Relaxed structures from a DFT study of these cases:
- an O vacancy with 2 N in place of 2 O beside it near the interface of amorphous SiO2 on amorphous InGaZnO4 (model 2)
- an O vacancy near the interface of amorphous SiO2 on amorphous InGaZnO4 (model 2)

They can include metastable forms and reference structures, such as a clean host or a free molecule. Learned potentials proposed many of the starting structures, and made any amorphous part.

A periodic cell (Ga20In20N2O147Si35Zn20, charge +2), relaxed in r2SCAN:
244
Lattice="11 0 0 0 11 0 0 0 26.7144" pbc="T T T"
O 6.949 1.426 0.09
In 0.009 9.075 0.114
Zn 9.007 1.189 0.174
O 3.543 9.118 0.171
O 7.222 3.91 0.497
Zn 10.709 3.533 0.581
O 6.721 6.867 0.762
Zn 5.864 0.125 0.892
O 6.817 9.46 0.923
O 9.732 10.613 1.045
Ga 2.549 10.592 1.101
Zn 2.667 7.636 1.259
O 9.786 7.929 1.422
Zn 2.307 2.616 1.696
O 3.932 6.295 1.715
O 4.234 0.103 1.802
O 9.51 2.426 1.753
O 1.474 9.246 1.844
O 0.961 4.127 2.021
O 9.033 5.36 2.051
O 1.614 0.905 2.201
Zn 10.695 6.539 2.338
In 8.456 9.244 2.334
Zn 10.522 0.781 2.461
In 7.854 3.443 2.555
In 5.709 6.667 2.601
O 1.469 6.893 2.949
O 3.467 3.36 2.976
In 2.808 5.294 3.209
O 6.562 2.029 3.378
O 7.433 7.649 3.5
Ga 4.535 10.307 3.461
O 8.927 10.872 3.564
O 6.715 5.073 3.661
Ga 1.601 8.637 3.671
In 0.022 3.65 3.806
Ga 8.456 5.98 3.815
O 3.504 8.818 3.802
O 6.326 10.186 3.82
Zn 4.766 2.431 4.017
O 0.095 1.653 4.229
Zn 1.883 0.891 4.321
O 9.085 4.044 4.389
O 4.41 6.295 4.44
O 10.047 6.683 4.41
O 3.826 0.653 4.517
Ga 7.281 0.698 4.457
O 0.833 10.047 4.649
O 1.493 4.677 5.079
Zn 10.046 0.088 5.187
Zn 6.805 8.646 5.169
Ga 5.686 5.163 5.356
Ga 3.682 7.729 5.511
O 4.51 3.67 5.598
O 1.744 7.812 5.58
O 8.59 1.302 5.687
Ga 2.72 3.672 6.146
In 0.184 6.342 6.122
O 5.011 8.987 6.118
O 8.243 9.557 6.112
O 6.135 1.016 6.203
O 2.266 1.862 6.239
O 6.595 6.725 6.207
In 8.943 3.249 6.404
In 4.294 0.049 6.525
O 6.961 4.213 6.456
Ga 1.023 9.483 6.496
O 10.931 0.002 6.956
O 9.433 5.306 7.143
O 3.921 6.649 7.06
Zn 7.746 0.373 7.318
Zn 6.053 2.698 7.31
O 2.613 9.977 7.262
Ga 0.858 1.517 7.43
O 10.777 3 7.434
Ga 7.637 5.761 7.422
O 10.741 8.31 7.413
Zn 5.499 7.68 7.629
Ga 8.922 8.784 7.594
O 2.749 4.198 7.898
O 7.944 2.258 8.147
O 0.905 6.04 8.152
Ga 2.85 6.035 8.411
O 8.053 7.404 8.49
O 4.696 0.244 8.588
Zn 10.79 4.526 8.633
O 8.249 10.104 8.789
O 1.68 1.524 9.094
Zn 3.213 2.772 9.055
O 5.266 2.994 9.051
In 3.497 9.536 9.127
O 7.097 5.177 9.169
Ga 0.51 7.767 9.188
O 2.396 7.712 9.32
O 5.278 8.349 9.397
Ga 8.537 2.651 9.822
O 4.069 5.689 9.907
O 0.448 9.574 9.907
Zn 9.79 10.528 9.926
Ga 5.57 4.566 10.046
Ga 8.579 6.115 9.989
O 9.905 1.458 10.18
O 9.42 4.325 10.205
O 10.193 7.067 10.273
In 7.069 8.828 10.304
In 5.109 1.15 10.424
Ga 0.638 1.961 10.545
O 1.017 3.746 10.944
O 3.689 2.623 10.971
O 3.419 10.6 10.959
O 7.287 2.051 11.108
Ga 3.846 6.878 11.335
O 7.747 7.005 11.402
O 8.743 9.652 11.466
O 6.017 10.452 11.461
In 1.474 10.055 11.628
Ga 2.669 3.829 11.831
O 5.848 4.693 11.892
Zn 10.534 4.579 11.976
O 2.659 8.184 12.005
O 0.859 1.027 12.101
In 7.724 0.328 12.32
O 2.95 5.597 12.391
In 9.541 7.844 12.388
O 5.196 7.621 12.466
In 4.285 9.565 12.597
Zn 6.827 3.259 12.706
O 10.739 6.216 12.88
Zn 1.453 6.978 13.107
O 0.325 8.944 13.212
In 6.644 6.208 13.268
O 6.17 1.607 13.479
O 10.293 3.292 13.6
O 2.536 3.357 13.585
O 8.027 4.516 13.683
O 2.441 10.369 13.678
In 0.941 2.003 13.942
O 8.561 0.074 14.093
O 8.118 7.512 14.061
In 3.48 5.027 14.415
Si 1.113 9.789 14.394
O 5.438 10.3 14.417
Si 9.198 3.901 14.666
O 0.092 0.009 14.822
Si 5.618 0.952 14.828
O 2.243 6.619 15.015
O 4.12 1.343 15.222
N 5.38 5.553 15.247
Si 9.528 10.626 15.263
O 8.47 2.72 15.505
O 3.999 8.503 15.491
Si 5.467 9.049 15.478
Si 8.24 7.991 15.634
O 9.487 9.049 15.587
O 1.425 8.963 15.729
O 1.627 2.231 15.816
O 9.937 4.84 15.78
Si 2.563 7.859 16.001
O 6.573 1.026 16.11
Si 3.163 2.22 16.197
O 3.897 3.707 16.209
N 6.786 8.603 16.199
O 9.154 0.432 16.601
Si 8.038 1.593 16.576
O 8.594 6.815 16.66
Si 5.09 4.742 16.795
Si 9.532 5.619 17.166
O 6.329 3.978 17.47
O 2.717 7.655 17.56
O 3.226 1.671 17.699
O 4.328 5.436 18.041
O 7.952 2.125 18.082
O 10.712 6.241 18.087
O 8.733 4.652 18.17
O 0.803 0.575 18.358
Si 7.551 3.626 18.508
Si 2.01 1.623 18.76
O 1.321 3.048 19.091
Si 2.685 8.021 19.14
O 9.885 9.659 19.282
O 3.127 9.54 19.436
Si 10.905 10.907 19.541
Si 4.122 5.566 19.665
Si 0.012 6.594 19.662
O 1.216 7.664 19.668
O 3.732 7.097 19.913
O 2.824 1.104 20.068
O 7.284 3.627 20.091
O 10.014 1.049 20.287
O 3.002 4.576 20.286
Si 1.496 3.978 20.415
O 0.433 5.206 20.405
O 5.488 5.367 20.446
O 9.822 7.363 20.485
O 1.009 10.379 20.623
Si 2.597 10.588 20.567
Si 9.363 8.918 20.671
O 7.777 9.007 21.057
Si 6.519 4.457 21.26
O 1.304 3.027 21.735
Si 9.532 0.58 21.771
O 9.908 9.952 21.873
O 7.914 0.546 21.954
O 3.231 10.417 22.014
O 7.46 5.435 22.113
O 5.725 3.432 22.221
O 5.734 9.973 22.34
Si 7.332 10.035 22.269
O 10.258 1.598 22.794
Si 4.452 10.664 23.02
Si 0.663 2.37 23.073
O 4.817 1.206 23.293
O 9.668 4.982 23.36
Si 8.294 5.852 23.431
O 8.851 7.39 23.376
Si 5.231 2.729 23.564
O 7.875 9.72 23.779
O 1.499 1.301 24.008
O 3.886 3.436 24.188
O 0.584 3.55 24.172
O 0.931 6.093 24.308
Si 8.892 8.631 24.416
O 4.002 10.008 24.426
Si 10.817 4.924 24.464
O 6.399 2.851 24.704
O 7.525 5.582 24.805
O 3.194 7.447 24.828
O 10.313 9.168 24.904
Si 2.047 6.456 25.417
Si 4.028 8.723 25.391
O 5.593 8.31 25.497
Si 1.206 1.336 25.616
Si 3.432 3.597 25.724
O 8.188 8.091 25.822
O 2.753 5.046 25.949
O 10.226 4.913 26.008
O 10.758 1.869 26.131
O 2.331 2.454 26.287
Si 6.324 2.89 26.321
O 1.529 10.89 26.277
O 1.296 7.214 26.64
Si 6.761 8.216 26.572
O 4.734 3.2 26.66
In 8.331 5.693 26.694

A periodic cell (Ga20In20N2O147Si35Zn20, charge +2), relaxed in r2SCAN:
244
Lattice="11 0 0 0 11 0 0 0 26.7144" pbc="T T T"
In 8.348 5.71 0
O 6.978 1.432 0.133
In 0.016 9.072 0.095
Zn 9.021 1.198 0.202
O 3.551 9.069 0.192
O 7.242 3.916 0.508
Zn 10.734 3.543 0.587
O 6.72 6.87 0.753
Zn 5.883 0.126 0.9
O 6.825 9.461 0.908
O 9.749 10.612 1.049
Ga 2.568 10.557 1.109
Zn 2.659 7.597 1.253
O 9.786 7.929 1.395
Zn 2.349 2.585 1.685
O 3.94 6.26 1.687
O 4.249 0.09 1.796
O 9.547 2.437 1.777
O 1.472 9.222 1.838
O 1.015 4.104 2.009
O 9.075 5.368 2.046
O 1.64 0.883 2.196
Zn 10.712 6.572 2.337
In 8.466 9.255 2.319
Zn 10.56 0.772 2.463
In 7.883 3.45 2.56
In 5.711 6.668 2.582
O 1.494 6.878 2.937
O 3.504 3.33 2.969
In 2.825 5.262 3.183
O 6.6 2.034 3.386
O 7.456 7.654 3.463
Ga 4.58 10.295 3.455
O 6.745 5.077 3.62
O 8.979 10.879 3.553
Ga 1.647 8.629 3.661
O 3.557 8.792 3.747
In 0.051 3.64 3.784
Ga 8.484 5.997 3.799
O 6.384 10.2 3.776
Zn 4.801 2.413 4.015
O 0.139 1.649 4.222
Zn 1.931 0.897 4.32
O 9.128 4.068 4.378
O 4.43 6.272 4.407
O 10.068 6.723 4.402
O 3.872 0.637 4.515
Ga 7.328 0.703 4.457
O 0.9 10.053 4.636
O 1.534 4.676 5.055
Zn 6.866 8.664 5.132
Zn 10.085 0.074 5.185
Ga 5.72 5.152 5.308
Ga 3.737 7.719 5.478
O 1.811 7.815 5.548
O 4.555 3.66 5.596
O 8.646 1.323 5.675
O 8.326 9.592 6.037
Ga 2.759 3.684 6.142
In 0.245 6.35 6.089
O 6.636 6.738 6.105
O 5.056 9 6.051
O 6.189 1.008 6.195
O 2.32 1.87 6.226
In 9.004 3.264 6.395
O 7.02 4.224 6.387
In 4.341 0.057 6.532
Ga 1.117 9.507 6.474
O 0.001 0.015 6.934
O 3.982 6.64 7.033
O 9.502 5.317 7.105
Zn 7.816 0.431 7.315
Zn 6.09 2.728 7.257
Ga 7.702 5.799 7.303
O 2.688 9.973 7.28
Ga 0.913 1.53 7.424
O 10.851 3.023 7.395
O 10.843 8.348 7.377
Ga 9.039 8.847 7.517
Zn 5.566 7.687 7.551
O 2.787 4.218 7.892
O 7.975 2.303 8.135
O 0.972 6.069 8.114
O 8.16 7.441 8.335
Ga 2.901 6.073 8.402
O 4.694 0.334 8.596
Zn 10.877 4.537 8.603
O 8.383 10.152 8.732
Zn 3.276 2.778 9.034
O 5.294 3.057 8.984
O 7.129 5.261 9.043
O 1.747 1.54 9.08
Ga 0.597 7.839 9.146
In 3.601 9.568 9.171
O 2.458 7.766 9.295
O 5.388 8.406 9.274
Ga 8.555 2.662 9.834
Ga 8.669 6.164 9.799
Ga 5.616 4.637 9.923
O 4.071 5.723 9.93
O 0.463 9.583 9.993
Zn 9.834 10.616 10.019
O 9.988 1.538 10.095
O 9.449 4.367 10.147
O 10.275 7.083 10.168
In 7.154 8.976 10.16
In 5.199 1.21 10.43
Ga 0.711 1.985 10.533
O 1.093 3.77 10.944
O 3.751 2.646 10.956
O 3.522 10.54 11.049
O 7.295 2.054 11.094
O 7.851 7.144 11.149
O 6.071 10.462 11.288
Ga 3.88 6.83 11.428
O 8.756 9.744 11.485
O 5.976 4.748 11.736
In 1.582 10.069 11.666
Ga 2.735 3.81 11.871
Zn 10.563 4.591 11.907
O 0.911 1.042 12.083
O 2.712 8.139 12.082
In 9.691 7.946 12.183
In 7.518 0.26 12.499
O 3.076 5.537 12.535
O 5.251 7.581 12.477
Zn 6.85 3.297 12.658
O 10.785 6.256 12.739
In 6.895 6.327 12.812
In 4.375 9.548 12.797
Zn 1.468 6.991 13.126
O 0.346 8.964 13.217
O 6.064 1.801 13.504
O 2.498 3.293 13.602
O 10.296 3.412 13.609
O 8.018 4.642 13.583
O 2.457 10.336 13.732
O 8.304 7.506 13.832
O 8.873 0.676 13.881
In 0.852 2.005 13.933
O 5.778 10.395 14.086
Si 1.107 9.795 14.418
Si 9.163 4.045 14.615
In 3.225 4.94 14.617
O 0.132 0.038 14.838
Si 5.621 0.877 14.771
O 1.943 6.52 15.104
Si 9.504 10.921 15.129
O 4.106 1.126 15.272
O 9.102 9.392 15.319
Si 8.182 8.067 15.362
O 3.853 8.291 15.381
O 8.33 2.978 15.494
O 9.881 5.009 15.722
Si 5.173 7.436 15.725
N 6.554 8.229 15.729
O 1.614 2.149 15.798
O 1.314 8.945 15.766
N 4.839 5.82 15.887
O 6.606 1.087 16.043
Si 2.397 7.789 16.019
Si 3.14 2.033 16.191
O 3.879 3.543 16.185
O 9.203 0.708 16.496
Si 7.994 1.778 16.519
O 8.771 7.149 16.542
Si 4.725 4.626 17.126
Si 9.461 5.803 17.087
O 2.671 7.613 17.579
O 3.179 1.593 17.73
O 6.082 4.035 17.698
O 7.934 2.316 18.031
O 8.46 4.937 17.999
O 10.648 6.247 18.094
O 0.732 0.651 18.445
O 3.797 4.982 18.385
Si 7.469 3.781 18.51
Si 1.999 1.632 18.825
O 1.422 3.107 19.161
Si 2.634 7.956 19.175
O 9.823 9.7 19.309
O 3.043 9.48 19.487
Si 10.842 10.945 19.609
Si 10.919 6.555 19.679
O 1.184 7.553 19.725
Si 3.898 5.453 19.946
O 3.712 7.047 19.929
O 2.799 1.064 20.12
O 7.37 3.775 20.112
O 9.948 1.067 20.384
O 0.22 5.131 20.411
Si 1.335 3.955 20.546
O 9.746 7.371 20.471
O 5.342 5.246 20.563
Si 2.536 10.55 20.608
Si 9.291 8.92 20.674
O 0.944 10.37 20.667
O 2.772 4.67 20.79
O 7.704 8.98 21.053
Si 6.513 4.452 21.311
Si 9.422 0.552 21.836
O 1.051 2.903 21.75
O 9.822 9.93 21.901
O 7.801 0.507 21.96
O 3.165 10.383 22.059
O 5.83 3.324 22.24
O 7.386 5.49 22.164
Si 7.249 9.987 22.278
O 5.655 9.89 22.36
O 10.1 1.52 22.937
Si 4.4 10.623 23.048
Si 0.517 2.293 23.143
O 4.817 1.153 23.318
O 9.635 4.974 23.369
O 8.862 7.39 23.387
Si 8.272 5.866 23.459
Si 5.271 2.668 23.582
O 7.818 9.692 23.783
O 1.427 1.248 24.024
O 3.93 3.408 24.182
O 0.52 3.508 24.204
O 0.931 6.051 24.293
Si 8.88 8.642 24.414
Si 10.791 4.908 24.467
O 3.955 9.988 24.463
O 6.428 2.802 24.729
O 7.519 5.593 24.838
O 3.199 7.409 24.83
O 10.293 9.207 24.895
Si 2.044 6.418 25.406
Si 4.023 8.687 25.404
O 5.595 8.302 25.485
Si 1.213 1.3 25.641
Si 3.455 3.567 25.712
O 8.194 8.093 25.823
O 2.748 5.004 25.931
O 10.224 4.915 26.017
O 10.785 1.854 26.182
O 2.368 2.407 26.27
Si 6.347 2.887 26.344
O 1.539 10.849 26.288
O 1.29 7.185 26.623
Si 6.763 8.216 26.562
O 4.752 3.195 26.665

A periodic cell (Ga20In20N2O147Si35Zn20, charge -1, net moment 1 μB), relaxed in r2SCAN:
244
Lattice="11 0 0 0 11 0 0 0 26.7144" pbc="T T T"
In 8.431 5.842 0.14
In 10.99 9.026 0.05
O 3.486 9.051 0.087
Zn 9.037 1.157 0.237
O 6.995 1.481 0.166
Zn 10.736 3.518 0.625
O 7.233 3.987 0.573
O 6.672 6.933 0.72
O 6.786 9.506 0.908
Zn 5.916 0.213 1.007
O 9.745 10.53 0.988
Ga 2.552 10.498 1.079
Zn 2.681 7.54 1.219
O 9.716 7.772 1.251
Zn 2.367 2.519 1.743
O 3.972 6.217 1.677
O 4.245 0 1.785
O 9.56 2.385 1.785
O 1.456 9.15 1.799
O 1.044 4.032 2.022
O 1.644 0.813 2.139
O 9.112 5.314 2.105
In 8.485 9.224 2.264
Zn 10.717 6.574 2.369
Zn 10.58 0.704 2.458
In 7.93 3.426 2.599
In 5.742 6.632 2.591
O 1.515 6.81 2.928
O 3.571 3.286 2.964
In 2.867 5.21 3.177
O 6.658 1.964 3.367
O 7.504 7.62 3.437
Ga 4.632 10.218 3.454
Ga 1.687 8.559 3.624
O 8.996 10.79 3.559
O 6.794 5.048 3.654
O 3.6 8.705 3.663
O 6.44 10.172 3.747
In 0.103 3.569 3.828
Ga 8.526 5.965 3.859
Zn 4.87 2.359 4.007
Zn 1.987 0.771 4.231
O 0.223 1.587 4.249
O 9.181 4.047 4.409
O 4.497 6.216 4.402
O 10.102 6.753 4.41
O 3.937 0.58 4.478
Ga 7.418 0.653 4.465
O 1.002 9.974 4.624
O 1.617 4.598 5.064
Zn 6.971 8.664 5.11
Zn 10.14 0.049 5.167
Ga 5.791 5.124 5.354
Ga 3.801 7.69 5.419
O 1.878 7.739 5.536
O 4.638 3.607 5.583
O 8.697 1.323 5.687
O 5.089 9.001 5.927
Ga 2.847 3.538 6.071
In 0.282 6.316 6.102
O 6.768 6.739 6.119
O 8.384 9.534 6.129
O 2.478 1.716 6.242
O 6.241 0.934 6.274
In 4.355 0.064 6.535
In 9.089 3.244 6.45
O 7.074 4.211 6.451
Ga 1.19 9.408 6.467
O 0.051 10.877 6.93
O 4.136 6.631 6.981
O 9.617 5.286 7.07
Zn 7.935 0.377 7.336
Ga 0.998 1.373 7.342
Zn 6.226 2.653 7.335
O 0.015 2.924 7.272
Ga 7.833 5.8 7.33
O 2.77 9.842 7.302
Zn 5.673 7.777 7.463
O 10.969 8.267 7.487
Ga 9.162 8.821 7.597
O 2.827 4.044 7.856
O 1.247 6.115 8.104
O 8.112 2.276 8.186
Ga 3.125 5.925 8.29
Zn 0.759 4.24 8.422
O 8.376 7.376 8.446
O 4.509 0.565 8.662
O 8.512 10.116 8.811
O 1.779 1.339 9.015
Zn 3.442 2.462 8.955
O 7.245 5.249 9.047
O 5.58 8.786 9.015
O 5.421 2.984 9.069
Ga 0.775 7.71 9.249
In 3.654 9.67 9.218
O 2.7 7.72 9.599
O 4.256 5.676 9.73
Ga 8.635 2.676 9.896
Ga 5.738 4.594 9.894
Ga 8.803 6.048 9.864
Zn 9.995 10.54 10.049
O 10.02 1.484 10.18
O 0.558 9.379 10.191
O 1.208 3.793 10.293
O 10.571 6.773 10.335
In 7.227 8.882 10.264
Ga 0.787 1.941 10.422
O 9.359 4.319 10.43
In 5.253 1.181 10.597
O 3.706 2.606 11.039
Ga 3.778 6.961 11.08
O 7.38 2.033 11.172
O 8.087 7.103 11.232
O 3.662 10.545 11.164
Zn 10.957 4.864 11.456
O 6.289 10.459 11.483
O 8.93 9.703 11.555
Ga 2.667 3.922 11.697
O 6.007 4.708 11.704
O 5.424 7.673 11.676
O 0.968 0.95 11.937
In 1.714 10.024 11.855
O 3.001 5.657 12.168
In 9.953 7.898 12.229
O 2.921 8.31 12.394
In 7.907 0.375 12.453
Zn 6.658 3.238 12.701
In 6.825 6.351 12.745
In 4.783 9.397 12.719
O 1.24 3.621 12.836
O 0.117 6.144 12.916
Zn 1.885 6.955 13.253
O 0.469 9.04 13.375
O 6.248 1.562 13.553
In 0.456 1.837 13.767
O 7.653 4.602 13.792
O 8.813 7.359 13.869
O 9.288 0.562 13.998
O 9.973 3.352 14.09
O 4.865 10.496 14.407
In 0.539 4.798 14.544
N 6.325 7.453 14.533
O 1.365 0.213 14.556
Si 5.252 1.01 14.75
Si 8.695 3.986 14.848
Si 0.72 9.79 14.835
O 3.908 1.946 14.854
Si 7.889 7.913 15.041
O 7.857 9.551 15.059
O 1.607 6.42 15.273
O 3.809 7.661 15.25
Si 9.026 10.642 15.327
O 1.464 3.081 15.367
O 7.887 2.946 15.74
Si 5.213 7.009 15.657
O 10.349 9.821 15.693
O 9.503 5.079 15.839
O 1.711 8.988 15.804
Si 2.956 2.739 15.908
Si 2.396 7.582 16.072
O 6.064 1.151 16.183
O 3.734 4.114 16.254
O 8.3 7.294 16.513
O 8.616 0.548 16.585
Si 7.499 1.704 16.695
N 5.396 6.141 16.966
O 2.722 1.863 17.242
Si 8.954 5.953 17.152
Si 4.594 4.794 17.462
O 2.669 7.464 17.645
O 8 4.955 17.97
O 5.653 3.725 18.08
O 10.175 6.348 18.135
O 7.666 2.257 18.205
O 0.518 0.782 18.326
Si 1.838 1.749 18.564
Si 7.157 3.737 18.636
O 3.539 4.953 18.69
O 1.303 3.165 19.148
Si 2.516 7.897 19.197
O 9.784 9.753 19.301
O 2.924 9.436 19.45
Si 10.741 0.061 19.557
O 2.837 1.069 19.649
O 0.995 7.551 19.594
Si 10.715 6.579 19.659
O 7.272 3.882 20.236
Si 3.689 5.462 20.206
O 3.465 7.058 20.185
O 0.05 5.138 20.342
O 9.816 1.138 20.359
Si 2.521 10.68 20.409
O 9.646 7.431 20.544
Si 1.163 3.957 20.559
O 0.923 10.6 20.584
Si 9.234 8.992 20.666
O 5.132 5.255 20.847
O 2.538 4.675 21.028
O 7.643 9.056 21.013
Si 6.382 4.459 21.454
O 0.856 2.835 21.695
Si 9.323 0.607 21.816
O 7.702 0.553 21.921
O 9.784 10.003 21.868
O 3.206 10.729 21.85
O 5.789 3.209 22.287
O 5.583 9.891 22.31
Si 7.173 10.03 22.252
O 7.237 5.469 22.351
O 9.978 1.53 22.961
Si 4.332 10.644 22.988
Si 0.416 2.272 23.143
O 9.585 5.025 23.405
O 8.742 7.429 23.374
O 4.866 1.072 23.523
Si 8.214 5.897 23.563
Si 5.278 2.621 23.676
O 7.79 9.761 23.734
O 1.351 1.231 23.994
O 3.923 3.367 24.214
O 0.459 3.504 24.167
O 3.738 9.83 24.24
O 0.924 6.016 24.276
Si 8.83 8.691 24.389
Si 10.756 4.905 24.49
O 6.447 2.867 24.783
O 3.239 7.287 24.805
O 10.281 9.177 24.825
O 7.563 5.659 24.99
Si 3.966 8.652 25.319
Si 2.042 6.36 25.395
O 5.567 8.409 25.42
Si 1.188 1.266 25.63
Si 3.441 3.518 25.746
O 8.133 8.222 25.799
O 2.707 4.941 25.942
O 10.233 4.9 26.044
O 10.774 1.845 26.164
O 2.371 2.339 26.244
O 1.514 10.807 26.241
Si 6.368 2.946 26.408
Si 6.703 8.287 26.542
O 1.299 7.159 26.584
O 4.748 3.189 26.694

A periodic cell (Ga20In20N2O147Si35Zn20, charge -1, net moment 1 μB), relaxed in r2SCAN:
244
Lattice="11 0 0 0 11 0 0 0 26.7144" pbc="T T T"
O 6.961 1.403 0.12
In 8.367 5.717 0.054
In 10.997 9.03 0.093
Zn 9.018 1.143 0.209
O 3.532 9.06 0.155
O 7.239 3.899 0.499
Zn 10.713 3.499 0.611
O 6.71 6.866 0.744
O 6.811 9.453 0.904
Zn 5.898 0.139 1.01
O 9.74 10.546 0.99
Ga 2.543 10.535 1.109
Zn 2.664 7.57 1.248
O 9.749 7.828 1.338
O 9.506 2.39 1.748
Zn 2.33 2.559 1.73
O 3.953 6.24 1.686
O 4.225 0.044 1.813
O 1.445 9.184 1.811
O 0.983 4.071 2.023
O 9.049 5.312 2.066
O 1.615 0.856 2.157
In 8.489 9.227 2.289
Zn 10.544 0.736 2.448
Zn 10.695 6.528 2.356
In 7.875 3.414 2.577
In 5.709 6.655 2.599
O 3.541 3.34 2.929
O 1.481 6.835 2.927
In 2.831 5.247 3.198
O 6.578 1.987 3.36
O 7.456 7.628 3.457
Ga 4.542 10.256 3.49
O 8.916 10.831 3.539
O 6.729 5.051 3.635
Ga 1.612 8.587 3.643
O 3.516 8.745 3.701
In 0.051 3.62 3.829
Ga 8.469 5.962 3.823
O 6.349 10.183 3.752
Zn 4.787 2.389 4.019
O 0.127 1.636 4.23
Zn 1.889 0.833 4.291
Ga 7.33 0.662 4.449
O 9.11 4.046 4.385
O 4.421 6.257 4.415
O 10.06 6.691 4.403
O 3.837 0.624 4.507
O 0.898 10.013 4.618
O 1.534 4.646 5.07
Zn 6.863 8.669 5.121
Zn 10.056 0.085 5.161
Ga 5.705 5.131 5.332
Ga 3.692 7.71 5.464
O 1.77 7.775 5.535
O 4.53 3.643 5.579
O 8.603 1.337 5.664
O 5.006 9.01 5.951
In 0.214 6.345 6.13
O 6.624 6.721 6.114
O 8.304 9.554 6.072
O 6.148 0.965 6.243
Ga 2.741 3.622 6.15
O 2.315 1.807 6.264
In 8.987 3.245 6.417
O 7.001 4.216 6.417
In 4.272 0.078 6.542
Ga 1.07 9.485 6.474
O 10.972 10.979 6.925
O 3.943 6.655 7.03
O 9.504 5.308 7.098
Zn 7.83 0.397 7.313
Zn 6.117 2.688 7.305
Ga 7.698 5.796 7.339
O 2.675 9.865 7.274
Ga 0.858 1.498 7.426
O 10.859 3.036 7.379
O 10.833 8.31 7.41
Zn 5.54 7.728 7.478
Ga 9.015 8.834 7.575
O 2.786 4.129 7.9
O 8.002 2.28 8.15
O 1.007 6.078 8.168
Ga 2.921 5.974 8.385
O 8.159 7.404 8.361
O 4.374 0.631 8.601
Zn 10.905 4.516 8.653
O 8.348 10.129 8.762
Zn 3.301 2.546 8.918
O 5.359 3.093 9.027
O 5.392 8.716 9.028
O 1.641 1.469 9.09
O 7.141 5.254 9.075
Ga 0.606 7.811 9.221
In 3.532 9.696 9.203
O 2.516 7.716 9.514
Ga 8.557 2.68 9.847
O 4.09 5.726 9.856
Ga 8.643 6.176 9.865
Ga 5.62 4.668 9.973
O 0.45 9.582 9.971
O 9.951 1.513 10.127
O 9.457 4.375 10.143
Zn 9.769 10.579 10.052
O 10.258 7.083 10.226
In 7.001 8.93 10.287
In 5.264 1.374 10.433
Ga 0.673 1.995 10.542
O 3.662 2.635 10.898
O 1.042 3.797 10.904
O 7.328 2.159 11.145
O 3.444 10.524 11.098
Ga 3.645 7.027 11.182
O 7.797 7.112 11.223
O 6.081 10.638 11.164
O 8.682 9.723 11.517
In 1.493 10.072 11.7
Ga 2.727 3.886 11.774
O 5.925 4.789 11.781
Zn 10.525 4.604 11.932
O 5.209 7.891 11.862
O 0.864 1.063 12.096
O 2.571 8.188 12.236
In 9.602 7.921 12.282
O 3.05 5.63 12.389
In 7.486 0.301 12.494
Zn 6.918 3.416 12.699
O 10.724 6.244 12.817
In 6.614 6.496 12.916
In 4.254 9.555 12.859
Zn 1.414 6.933 13.167
O 0.228 9.053 13.258
O 6.059 1.921 13.508
O 2.52 3.371 13.53
O 10.31 3.372 13.609
O 8.1 4.721 13.561
O 2.375 10.439 13.76
O 8.834 0.637 13.914
In 0.912 2.022 13.926
O 8.226 7.594 13.876
O 5.755 10.481 13.966
Si 1.056 9.825 14.446
In 3.357 4.987 14.49
Si 9.181 4.056 14.59
Si 5.606 0.93 14.708
O 0.112 0.067 14.941
O 1.971 6.47 15.092
O 3.919 8.23 15.137
O 4.086 1.124 15.23
Si 9.477 10.92 15.175
Si 8.141 8.087 15.441
O 9.11 9.399 15.438
O 8.295 3.016 15.474
Si 5.313 7.374 15.46
O 9.949 4.943 15.733
O 1.392 8.917 15.729
O 1.645 2.207 15.794
N 4.779 5.833 15.881
Si 2.514 7.771 15.902
N 6.561 8.26 15.908
O 6.566 1.114 16.011
Si 3.174 2.061 16.166
O 3.95 3.524 16.169
O 9.16 0.753 16.52
Si 7.948 1.814 16.486
O 8.879 7.13 16.522
Si 4.719 4.66 17.098
Si 9.526 5.784 17.058
O 2.821 7.662 17.479
O 3.207 1.598 17.707
O 6.102 4.175 17.723
O 7.857 2.345 18.007
O 8.543 4.93 18.018
O 10.729 6.202 18.069
O 0.76 0.67 18.408
O 3.777 4.932 18.386
Si 7.482 3.829 18.492
Si 2.03 1.647 18.793
Si 2.723 7.961 19.067
O 1.451 3.113 19.163
O 9.845 9.716 19.266
O 3.112 9.486 19.43
Si 10.999 6.561 19.626
O 1.265 7.56 19.617
Si 10.879 10.948 19.56
Si 3.921 5.448 19.92
O 3.762 7.045 19.877
O 2.817 1.065 20.093
O 7.395 3.795 20.107
O 10.001 1.072 20.353
O 0.281 5.159 20.416
O 9.837 7.389 20.433
Si 1.374 3.965 20.545
Si 2.579 10.536 20.549
O 5.353 5.243 20.571
Si 9.344 8.923 20.631
O 0.986 10.341 20.598
O 2.808 4.677 20.803
O 7.756 8.964 21.02
Si 6.521 4.439 21.307
O 1.076 2.909 21.745
Si 9.458 0.551 21.795
O 7.835 0.495 21.9
O 9.87 9.934 21.858
O 3.208 10.367 22.001
O 5.839 3.292 22.221
O 7.371 5.461 22.199
Si 7.292 9.974 22.239
O 5.697 9.873 22.32
O 10.113 1.524 22.902
Si 4.431 10.594 23.009
Si 0.533 2.29 23.133
O 4.849 1.122 23.292
O 9.633 4.962 23.38
O 8.833 7.375 23.37
Si 8.268 5.848 23.486
Si 5.287 2.642 23.571
O 7.867 9.704 23.74
O 1.431 1.236 24.006
O 3.938 3.368 24.163
O 0.522 3.498 24.193
O 0.933 6.029 24.282
Si 8.889 8.625 24.402
O 3.964 9.947 24.405
Si 10.791 4.892 24.481
O 6.441 2.784 24.716
O 3.202 7.388 24.795
O 7.541 5.588 24.877
O 10.323 9.134 24.862
Si 2.055 6.398 25.39
Si 4.017 8.671 25.386
O 5.589 8.285 25.467
Si 1.214 1.28 25.633
Si 3.458 3.536 25.699
O 8.172 8.119 25.799
O 2.77 4.984 25.893
O 10.23 4.89 26.026
O 10.782 1.833 26.154
O 2.366 2.391 26.244
Si 6.356 2.865 26.34
O 1.551 10.828 26.253
O 4.758 3.17 26.64
O 1.305 7.154 26.604
Si 6.749 8.216 26.559
